Relaxed structures: P63/mmc Hf2S(10-10) on Cm B4C(010)

3 cells of Hf2S(10-10) on 3 of B4C(010), with [1-210] along [102]; the film is strained by +3.1% and −4.9% in the plane and +0.6% along its normal. The learned potential PET-MAD placed the film on the substrate, for up to three pairs of terminations. DFT then relaxed up to 6 Å on each side of the interface, with the rest of the substrate held and the rest of the film rigid, and the same atoms of each slab alone.

The interface (216 B, 54 C, 48 Hf and 24 S atoms), relaxed in r2SCAN+rVV10:
342
Lattice="5.8719 7.6664 0 -9.252 7.6664 0 0 0 43.2" pbc="T T F"
B -2.037 4.873 7.202
B 3.004 4.873 7.202
B -5.673 5.702 7.195
B -0.632 5.702 7.195
B -1.206 12.539 7.202
B -4.843 13.369 7.195
B -0.633 4.168 7.729
B -7.071 6.408 7.738
B -2.03 6.408 7.738
B 3.011 6.408 7.738
B -4.844 11.834 7.729
B 0.198 11.834 7.729
B -1.742 1.477 8.256
B -5.953 9.144 8.256
B -0.911 9.144 8.256
B -2.145 3.764 8.505
B -4.579 5.272 8.515
C -2.983 5.303 8.535
B 0.462 5.272 8.515
C 2.059 5.303 8.535
B -5.524 6.823 8.49
B -0.483 6.823 8.49
B 4.559 6.823 8.49
B -6.356 11.43 8.505
B -1.315 11.43 8.505
B -3.748 12.939 8.515
C -2.152 12.969 8.535
C -2.768 2.388 8.608
C -4.944 8.226 8.617
C 0.098 8.226 8.617
C 5.139 8.226 8.617
C -6.978 10.055 8.608
C -1.937 10.055 8.608
B -7.111 6.585 9.448
B -2.07 6.585 9.448
B 2.971 6.585 9.448
B -0.576 4.009 9.451
B -4.787 11.676 9.451
B 0.254 11.676 9.451
B 0.041 1.019 9.865
B -5.606 5.761 9.938
B -0.565 5.761 9.938
B -4.17 8.686 9.865
B 0.872 8.686 9.865
B -7.719 9.574 9.873
B -2.678 9.574 9.873
B 2.364 9.574 9.873
B -4.776 13.427 9.938
B -2.081 4.847 9.954
B 2.96 4.847 9.954
B -1.251 12.513 9.954
B 0.037 2.723 10.422
B -7.729 7.865 10.415
B -2.688 7.865 10.415
B 2.353 7.865 10.415
B -4.174 10.389 10.422
B 0.867 10.389 10.422
B -0.004 0.007 11.312
C -0.86 1.499 11.32
B -3.47 2.926 11.308
B 1.571 2.926 11.308
C -2.786 4.381 11.314
C 2.255 4.381 11.314
C -4.94 6.261 11.308
C 0.101 6.261 11.308
B -4.214 7.674 11.312
B 0.827 7.674 11.312
B -6.71 9.08 11.314
B -1.669 9.08 11.314
B 3.372 9.08 11.314
C -5.071 9.165 11.32
C -0.029 9.165 11.32
B -2.64 10.593 11.308
C -1.956 12.048 11.314
C -4.11 13.927 11.308
B -3.866 5.317 11.358
B 1.175 5.317 11.358
B -3.036 12.984 11.358
B 0.03 2.734 12.212
B -7.722 7.855 12.22
B -2.681 7.855 12.22
B 2.361 7.855 12.22
B -4.181 10.4 12.212
B 0.861 10.4 12.212
B 0.039 1.016 12.748
B -2.067 4.849 12.671
B 2.975 4.849 12.671
B -5.611 5.756 12.685
B -0.569 5.756 12.685
B -4.172 8.682 12.748
B 0.869 8.682 12.748
B -7.716 9.589 12.734
B -2.675 9.589 12.734
B 2.366 9.589 12.734
B -1.236 12.516 12.671
B -4.78 13.422 12.685
B -0.575 4.022 13.199
B -7.117 6.567 13.207
B -2.075 6.567 13.207
B 2.966 6.567 13.207
B -4.786 11.688 13.199
B 0.255 11.688 13.199
B -1.782 1.486 14.107
C -2.846 2.435 14.107
B -2.106 3.832 14.107
B 2.936 3.832 14.107
B -4.614 5.252 14.107
C -2.961 5.339 14.107
B 0.427 5.252 14.107
C 2.08 5.339 14.107
B -5.578 6.772 14.107
B -0.537 6.772 14.107
B 4.504 6.772 14.107
C -4.904 8.223 14.107
C 0.137 8.223 14.107
C 5.179 8.223 14.107
B -5.993 9.153 14.107
B -0.952 9.153 14.107
C -7.056 10.101 14.107
C -2.015 10.101 14.107
B -1.275 11.498 14.107
B -3.784 12.918 14.107
C -2.131 13.005 14.107
B -0.575 4.022 15.016
B -7.117 6.567 15.008
B -2.075 6.567 15.008
B 2.966 6.567 15.008
B -4.786 11.688 15.016
B 0.255 11.688 15.016
B 0.039 1.016 15.467
B -2.067 4.849 15.544
B 2.975 4.849 15.544
B -5.611 5.756 15.53
B -0.569 5.756 15.53
B -4.172 8.682 15.467
B 0.869 8.682 15.467
B -7.716 9.589 15.48
B -2.675 9.589 15.48
B 2.366 9.589 15.48
B -1.236 12.516 15.544
B -4.78 13.422 15.53
B 0.03 2.734 16.003
B -7.722 7.855 15.994
B -2.681 7.855 15.994
B 2.361 7.855 15.994
B -4.181 10.4 16.003
B 0.861 10.4 16.003
C -0.856 1.506 16.903
B -3.473 2.938 16.903
B 1.568 2.938 16.903
C -2.799 4.39 16.903
C 2.243 4.39 16.903
B -3.888 5.319 16.903
B 1.154 5.319 16.903
C -4.951 6.268 16.903
C 0.09 6.268 16.903
B -4.211 7.665 16.903
B 0.83 7.665 16.903
B 5.871 7.665 16.903
B -6.72 9.085 16.903
B -1.678 9.085 16.903
B 3.363 9.085 16.903
C -5.067 9.172 16.903
C -0.025 9.172 16.903
B -2.642 10.605 16.903
C -1.968 12.056 16.903
B -3.057 12.986 16.903
C -4.12 13.935 16.903
B 0.03 2.734 17.803
B -7.722 7.855 17.812
B -2.681 7.855 17.812
B 2.361 7.855 17.812
B -4.181 10.4 17.803
B 0.861 10.4 17.803
B 0.039 1.016 18.34
B -2.067 4.849 18.262
B 2.975 4.849 18.262
B -5.611 5.756 18.276
B -0.569 5.756 18.276
B -4.172 8.682 18.34
B 0.869 8.682 18.34
B -7.716 9.589 18.326
B -2.675 9.589 18.326
B 2.366 9.589 18.326
B -1.236 12.516 18.262
B -4.78 13.422 18.276
B -0.575 4.022 18.79
B -7.117 6.567 18.799
B -2.075 6.567 18.799
B 2.966 6.567 18.799
B -4.786 11.688 18.79
B 0.255 11.688 18.79
C 0.1 8.247 19.64
C 5.149 8.218 19.648
C -7.015 10.104 19.644
B -1.8 1.501 19.654
C -2.853 2.47 19.678
B 2.937 3.847 19.691
B -2.112 3.868 19.724
B -4.609 5.247 19.72
C -2.963 5.349 19.719
B 0.426 5.258 19.709
C 2.076 5.337 19.691
B -5.573 6.757 19.714
B -0.537 6.774 19.697
B 4.497 6.758 19.703
C -4.88 8.202 19.72
B -5.955 9.151 19.689
B -1.009 9.152 19.652
C -2.055 10.11 19.728
B -1.283 11.5 19.719
B -3.782 12.917 19.725
C -2.13 13.006 19.715
B -0.585 4.04 20.641
B -7.096 6.528 20.589
B -2.049 6.587 20.617
B 2.955 6.557 20.585
B -4.807 11.681 20.627
B 0.23 11.693 20.631
B 0.043 0.989 20.96
B 0.799 8.74 20.973
B -7.661 9.547 20.977
B 2.316 9.66 21.012
B -4.152 8.629 21.093
B -2.718 9.593 21.102
B 2.963 4.848 21.152
B -2.105 4.92 21.22
B -5.583 5.715 21.174
B -0.566 5.777 21.157
B -1.259 12.502 21.194
B -4.775 13.417 21.171
B 0.06 2.685 21.524
B -7.731 7.819 21.46
B 2.318 7.893 21.466
B -2.645 7.843 21.637
B -4.229 10.372 21.639
B 0.806 10.458 21.655
C -0.818 1.446 22.343
B 3.403 9.082 22.291
C -0.118 9.181 22.315
B 1.659 2.864 22.401
B -3.452 3.068 22.427
C 2.196 4.336 22.433
B 0.743 7.719 22.367
B -6.642 9.009 22.351
C -2.142 12.078 22.42
B -3.383 15.317 22.401
C -4.751 6.061 22.473
C 0.11 6.32 22.498
B -4.118 7.514 22.55
C -5.04 9.027 22.473
B -1.716 9.15 22.498
B -2.711 10.646 22.524
C -4.143 13.933 22.533
C -2.836 4.508 22.565
B 1.124 5.295 22.633
B -7.615 7.811 23.123
B -3.072 12.955 23.072
B 2.223 8.001 23.189
B 0.177 2.436 23.261
B -4.163 5.102 23.469
B -4.315 10.277 23.488
B -2.577 7.942 23.553
B 0.602 8.919 23.683
B 2.577 9.607 23.701
B -7.494 9.434 23.831
B 1.205 10.723 23.769
B -4.193 8.572 23.995
B -2.727 9.674 23.996
S -0.051 4.019 24.384
S 2.376 6.738 24.555
Hf 4.872 6.708 24.606
Hf 2.616 4.117 24.672
B -7.77 7.813 24.675
Hf -2.464 4.166 24.801
Hf -0.314 6.59 24.766
S 3.877 9.288 25.041
Hf 0.368 1.887 25.617
Hf 1.562 9.17 25.715
Hf -3.775 11.495 25.699
Hf -5.172 4.395 25.836
Hf -3.236 6.948 25.831
Hf -5.905 9.025 25.896
Hf -1.263 9.323 25.955
Hf -2.109 14.169 26.45
S 1.074 5.442 26.996
S -1.559 11.713 27.03
S -5.509 6.698 27.069
S -3.593 9.264 27.096
S -0.892 2.965 27.437
S 2.944 8.005 27.454
Hf 3.563 5.526 27.878
Hf -1.368 5.418 27.97
Hf 1.543 3.055 28.133
Hf -0.53 0.461 28.246
Hf -3.296 2.846 28.198
Hf 0.565 7.829 28.167
Hf -0.233 10.684 29.02
Hf -4.153 5.629 29.058
Hf -6.909 7.871 29.07
Hf -2.218 8.159 29.073
Hf -4.935 10.429 29.051
Hf -2.997 12.959 29.094
S -1.885 1.625 30.014
S 0.072 4.181 30.014
S 2.029 6.736 30.014
S -6.512 5.459 30.124
S -4.555 8.015 30.124
S -2.598 10.57 30.124
Hf 0.476 1.778 31.032
Hf -2.287 4.029 31.036
Hf 2.433 4.333 31.032
Hf -0.33 6.585 31.036
Hf 4.391 6.889 31.032
Hf 1.628 9.14 31.036
Hf -5.12 4.335 32.019
Hf -7.899 6.582 32.018
Hf -3.162 6.89 32.019
Hf -5.942 9.137 32.018
Hf -1.205 9.446 32.019
Hf -3.985 11.693 32.018
S -5.531 6.736 33.016
S -3.574 9.291 33.016
S -1.617 11.847 33.016
S -0.9 2.905 33.11
S 1.058 5.46 33.11
S 3.015 8.016 33.11
Hf -0.374 0.395 33.886
Hf -3.383 2.854 33.879
Hf 1.583 2.95 33.886
Hf -1.426 5.41 33.879
Hf 3.54 5.506 33.886
Hf 0.532 7.965 33.879
Hf -4.207 5.63 34.928
Hf -6.849 7.845 34.928
Hf -2.249 8.185 34.928
Hf -4.891 10.4 34.928
Hf -0.292 10.741 34.928
Hf -2.934 12.956 34.928
S -6.506 5.461 36.073
S -4.549 8.016 36.073
S -2.592 10.572 36.073

The strained slab of P63/mmc Hf2S(10-10) alone (48 Hf and 24 S atoms), relaxed in r2SCAN+rVV10:
72
Lattice="5.8719 7.6664 0 -9.252 7.6664 0 0 0 25.6" pbc="T T F"
S 0.126 3.997 6.811
S 2.083 6.552 6.811
S 4.041 9.107 6.811
Hf 0.461 1.625 7.956
Hf -2.167 3.812 7.956
Hf 2.419 4.181 7.956
Hf -0.209 6.368 7.956
Hf 4.376 6.736 7.956
Hf 1.748 8.923 7.956
Hf -3.012 6.6 8.977
Hf -5.987 9.059 8.978
Hf -1.055 9.155 8.977
Hf -4.03 11.614 8.978
Hf 0.902 11.711 8.977
Hf -2.073 14.17 8.978
S -5.478 6.551 9.795
S -3.521 9.107 9.795
S -1.563 11.663 9.795
S -0.853 2.719 9.863
S 1.104 5.274 9.863
S 3.061 7.83 9.863
Hf 1.509 2.865 10.887
Hf -1.258 5.128 10.889
Hf 3.467 5.421 10.887
Hf 0.699 7.684 10.889
Hf 5.424 7.976 10.887
Hf 2.657 10.239 10.889
Hf -6.851 7.656 11.849
Hf -4.894 10.212 11.849
Hf -2.936 12.767 11.849
Hf -4.106 5.447 11.851
Hf -2.149 8.002 11.851
Hf -0.192 10.558 11.851
S 0.125 3.996 12.745
S 2.083 6.551 12.745
S 4.04 9.107 12.745
S -4.501 7.83 12.856
S -2.544 10.385 12.856
S -0.587 12.941 12.856
Hf 0.53 1.593 13.763
Hf -2.233 3.844 13.767
Hf 2.487 4.149 13.763
Hf -0.276 6.4 13.767
Hf 4.444 6.704 13.763
Hf 1.681 8.955 13.767
Hf -3.109 6.705 14.75
Hf -5.888 8.952 14.75
Hf -1.151 9.261 14.75
Hf -3.931 11.508 14.75
Hf 0.806 11.816 14.75
Hf -1.974 14.063 14.75
S -5.478 6.551 15.748
S -3.52 9.107 15.748
S -1.563 11.662 15.748
S -0.846 2.72 15.842
S 1.111 5.275 15.842
S 3.069 7.831 15.842
Hf 1.637 2.765 16.618
Hf -1.372 5.225 16.61
Hf 3.594 5.321 16.618
Hf 0.585 7.78 16.61
Hf 5.551 7.876 16.618
Hf 2.543 10.336 16.61
Hf -4.153 5.445 17.659
Hf -6.795 7.66 17.66
Hf -2.196 8.001 17.659
Hf -4.838 10.215 17.66
Hf -0.238 10.556 17.659
Hf -2.88 12.771 17.66
S -4.495 7.832 18.805
S -2.538 10.387 18.805
S -0.581 12.943 18.805

The interface (216 B, 54 C, 48 Hf and 24 S atoms), relaxed in r2SCAN+rVV10:
342
Lattice="5.8719 7.6664 0 -9.252 7.6664 0 0 0 43.2" pbc="T T F"
B -7.317 7.822 7.111
B -2.276 7.822 7.111
B 2.765 7.822 7.111
B -7.606 9.332 7.359
B -2.565 9.332 7.359
B 2.476 9.332 7.359
B -8.779 8.185 7.739
B -3.738 8.185 7.739
B 1.303 8.185 7.739
B -7.136 6.344 7.853
B -2.094 6.344 7.853
B 2.947 6.344 7.853
B -6.206 8.88 8.204
B -1.165 8.88 8.204
B 3.876 8.88 8.204
C -2.809 2.494 8.505
C -7.019 10.16 8.505
C -1.978 10.16 8.505
B -5.606 6.657 8.649
B -0.565 6.657 8.649
B 4.476 6.657 8.649
C -4.936 8.132 8.596
C 0.105 8.132 8.596
C 5.146 8.132 8.596
B -2.14 3.897 8.66
B 2.901 3.897 8.66
C -2.992 5.29 8.657
C 2.05 5.29 8.657
B -1.31 11.564 8.66
C -2.161 12.957 8.657
B -4.647 5.214 8.769
B 0.394 5.214 8.769
B -3.816 12.881 8.769
B -0.61 4.025 9.533
B -4.821 11.692 9.533
B 0.221 11.692 9.533
B -7.118 6.535 9.605
B -2.076 6.535 9.605
B 2.965 6.535 9.605
B -7.689 9.62 9.944
B -2.647 9.62 9.944
B 2.394 9.62 9.944
B 0.013 1.012 9.954
B -4.198 8.679 9.954
B 0.843 8.679 9.954
B -2.079 4.85 10.112
B 2.963 4.85 10.112
B -5.651 5.741 10.121
B -0.61 5.741 10.121
B -1.248 12.517 10.112
B -4.821 13.407 10.121
B 0.015 2.73 10.475
B -7.719 7.871 10.491
B -2.677 7.871 10.491
B 2.364 7.871 10.491
B -4.195 10.397 10.475
B 0.846 10.397 10.475
B -0.006 0.014 11.4
C -0.86 1.492 11.38
B -3.472 2.927 11.397
B 1.569 2.927 11.397
C -2.809 4.367 11.439
C 2.232 4.367 11.439
B -3.884 5.31 11.441
B 1.157 5.31 11.441
C -4.933 6.282 11.429
C 0.108 6.282 11.429
B -4.217 7.68 11.4
B 0.825 7.68 11.4
B -6.708 9.09 11.38
B -1.667 9.089 11.38
B 3.374 9.089 11.38
C -5.071 9.159 11.38
C -0.03 9.159 11.38
B -2.641 10.593 11.397
C -1.978 12.034 11.439
B -3.053 12.977 11.441
C -4.103 13.948 11.429
B 0.03 2.734 12.299
B -7.722 7.855 12.307
B -2.681 7.855 12.307
B 2.361 7.855 12.307
B -4.181 10.4 12.299
B 0.861 10.4 12.299
B 0.039 1.016 12.835
B -2.067 4.849 12.758
B 2.975 4.849 12.758
B -5.611 5.756 12.772
B -0.569 5.756 12.772
B -4.172 8.682 12.835
B 0.869 8.682 12.835
B -7.716 9.589 12.821
B -2.675 9.589 12.821
B 2.366 9.589 12.821
B -1.236 12.516 12.758
B -4.78 13.422 12.772
B -0.575 4.022 13.286
B -7.117 6.567 13.294
B -2.075 6.567 13.294
B 2.966 6.567 13.294
B -4.786 11.688 13.286
B 0.255 11.688 13.286
B -1.782 1.486 14.194
C -2.846 2.435 14.194
B -2.106 3.832 14.194
B 2.936 3.832 14.194
B -4.614 5.252 14.194
C -2.961 5.339 14.194
B 0.427 5.252 14.194
C 2.08 5.339 14.194
B -5.578 6.772 14.194
B -0.537 6.772 14.194
B 4.504 6.772 14.194
C -4.904 8.223 14.194
C 0.137 8.223 14.194
C 5.179 8.223 14.194
B -5.993 9.153 14.194
B -0.952 9.153 14.194
C -7.056 10.101 14.194
C -2.015 10.101 14.194
B -1.275 11.498 14.194
B -3.784 12.918 14.194
C -2.131 13.005 14.194
B -0.575 4.022 15.103
B -7.117 6.567 15.095
B -2.075 6.567 15.095
B 2.966 6.567 15.095
B -4.786 11.688 15.103
B 0.255 11.688 15.103
B 0.039 1.016 15.554
B -2.067 4.849 15.631
B 2.975 4.849 15.631
B -5.611 5.756 15.617
B -0.569 5.756 15.617
B -4.172 8.682 15.554
B 0.869 8.682 15.554
B -7.716 9.589 15.568
B -2.675 9.589 15.568
B 2.366 9.589 15.568
B -1.236 12.516 15.631
B -4.78 13.422 15.617
B 0.03 2.734 16.09
B -7.722 7.855 16.082
B -2.681 7.855 16.082
B 2.361 7.855 16.082
B -4.181 10.4 16.09
B 0.861 10.4 16.09
C -0.856 1.506 16.99
B -3.473 2.938 16.99
B 1.568 2.938 16.99
C -2.799 4.39 16.99
C 2.243 4.39 16.99
B -3.888 5.319 16.99
B 1.154 5.319 16.99
C -4.951 6.268 16.99
C 0.09 6.268 16.99
B -4.211 7.665 16.99
B 0.83 7.665 16.99
B 5.871 7.665 16.99
B -6.72 9.085 16.99
B -1.678 9.085 16.99
B 3.363 9.085 16.99
C -5.067 9.172 16.99
C -0.025 9.172 16.99
B -2.642 10.605 16.99
C -1.968 12.056 16.99
B -3.057 12.986 16.99
C -4.12 13.935 16.99
B 0.03 2.734 17.89
B -7.722 7.855 17.899
B -2.681 7.855 17.899
B 2.361 7.855 17.899
B -4.181 10.4 17.89
B 0.861 10.4 17.89
B -2.067 4.849 18.35
B 2.975 4.849 18.35
B -1.236 12.516 18.35
B 0.039 1.016 18.427
B -5.611 5.756 18.363
B -0.569 5.756 18.363
B -4.172 8.682 18.427
B 0.869 8.682 18.427
B -7.716 9.589 18.413
B -2.675 9.589 18.413
B 2.366 9.589 18.413
B -4.78 13.422 18.363
B -0.575 4.022 18.877
B -7.117 6.567 18.886
B -2.075 6.567 18.886
B 2.966 6.567 18.886
B -4.786 11.688 18.877
B 0.255 11.688 18.877
C -4.915 8.207 19.734
C 0.112 8.216 19.742
C 5.129 8.219 19.709
C -2.862 2.452 19.804
B -2.107 3.847 19.816
B 2.919 3.829 19.773
B -4.595 5.259 19.812
C -2.957 5.342 19.821
B 0.422 5.254 19.806
C 2.059 5.337 19.764
B -5.566 6.76 19.79
B -0.546 6.762 19.805
B 4.477 6.77 19.777
B -6.012 9.127 19.765
B -0.97 9.151 19.776
B 4.053 9.158 19.755
C -7.058 10.099 19.803
C -2.014 10.123 19.794
B -1.257 11.508 19.789
B -3.785 12.929 19.799
C -2.122 13.005 19.8
B -0.566 4.03 20.725
B -7.095 6.559 20.687
B -2.079 6.562 20.728
B 2.916 6.56 20.685
B -4.815 11.709 20.66
B 0.283 11.712 20.71
B -0.014 1.06 21.018
B -4.179 8.661 21.063
B 0.833 8.701 21.073
B -7.755 9.543 21.14
B -2.716 9.613 21.137
B 2.872 4.86 21.182
B 2.37 9.544 21.167
B -1.222 12.525 21.215
B -4.816 13.43 21.199
B -2.057 4.81 21.315
B -5.543 5.784 21.273
B -0.556 5.762 21.276
B -7.82 7.833 21.532
B -4.219 10.381 21.552
B 0.859 10.375 21.635
B -0.003 2.699 21.682
B 2.251 7.809 21.687
B -2.707 7.894 21.65
B 5.812 7.62 22.281
C -0.891 1.387 22.447
B 0.671 7.698 22.444
C -5.109 9.104 22.399
C 2.15 4.341 22.538
B -6.719 9.005 22.548
C -0.112 9.138 22.506
B 1.516 2.816 22.639
B -4.215 7.762 22.556
B 3.378 8.993 22.57
B -1.762 9.134 22.571
B -2.739 10.612 22.631
C -1.908 12.079 22.564
C -4.191 13.917 22.62
C -2.701 4.264 22.692
C -4.774 6.243 22.705
C -0.004 6.319 22.744
B 2.367 10.495 22.662
B -3.066 12.947 23.078
B -4.557 10.62 23.202
B 0.851 5.14 23.312
B -3.716 5.229 23.26
B 0.762 10.185 23.383
B -5.778 11.823 23.381
B -0.034 2.556 23.479
B 3.768 6.372 23.586
B -0.792 11.878 23.637
B 2.463 5.325 23.929
B -1.939 4.446 24.101
B -5.165 5.432 24.054
B -0.612 5.826 24.139
S -7.149 7.799 24.231
B -0.219 4.099 24.34
Hf 2.137 7.721 24.345
Hf 5.317 7.835 24.525
B 0.535 11.434 24.46
S -4.992 10.137 24.933
S -3.123 12.931 24.927
Hf 1.725 2.439 25.101
Hf -4.755 7.59 25.116
Hf -2.596 10.321 25.191
Hf -5.408 12.571 25.685
Hf -0.825 12.956 25.747
Hf -1.202 2.751 26.005
Hf -3.732 4.866 25.976
Hf -1.72 7.379 25.967
Hf 0.882 5.237 26.169
Hf 0.082 10.056 26.329
S 0.654 7.654 27.021
S -1.453 5.12 27.246
S -6.062 8.908 27.244
S 2.438 10.262 27.223
S -2.169 14.118 27.447
S -4.04 11.459 27.458
Hf 0.743 1.234 28.108
Hf -3.612 9.003 28.126
Hf 2.756 3.702 28.246
Hf 4.717 6.33 28.338
Hf -5.612 6.529 28.258
Hf -1.703 11.6 28.327
Hf 1.9 6.536 29.13
Hf -0.058 3.99 29.173
Hf -2.801 6.247 29.159
Hf -0.829 8.763 29.151
Hf 3.856 9.109 29.169
Hf 1.112 11.378 29.154
S -7.034 7.672 30.109
S -5.077 10.227 30.109
S -3.12 12.783 30.109
S -2.409 3.84 30.219
S -0.452 6.395 30.219
S 1.505 8.95 30.219
Hf 1.816 2.409 31.131
Hf 3.773 4.965 31.131
Hf 5.731 7.52 31.131
Hf -4.673 7.825 31.127
Hf -2.716 10.38 31.127
Hf -0.758 12.936 31.127
Hf -1.016 2.715 32.114
Hf -3.796 4.962 32.114
Hf 0.941 5.27 32.114
Hf -1.839 7.517 32.114
Hf 2.898 7.826 32.114
Hf 0.118 10.073 32.114
S -1.428 5.116 33.111
S 0.529 7.672 33.111
S 2.486 10.227 33.111
S -6.049 8.951 33.206
S -4.091 11.507 33.206
S -2.134 14.062 33.206
Hf 0.72 1.235 33.974
Hf 2.677 3.79 33.974
Hf 4.635 6.346 33.974
Hf -5.523 6.441 33.982
Hf -3.566 8.997 33.982
Hf -1.609 11.552 33.982
Hf -0.104 4.01 35.023
Hf -2.746 6.225 35.023
Hf 1.854 6.566 35.023
Hf -0.788 8.78 35.023
Hf 3.811 9.121 35.023
Hf 1.169 11.336 35.023
S -2.403 3.841 36.168
S -0.446 6.397 36.168
S 1.511 8.952 36.168
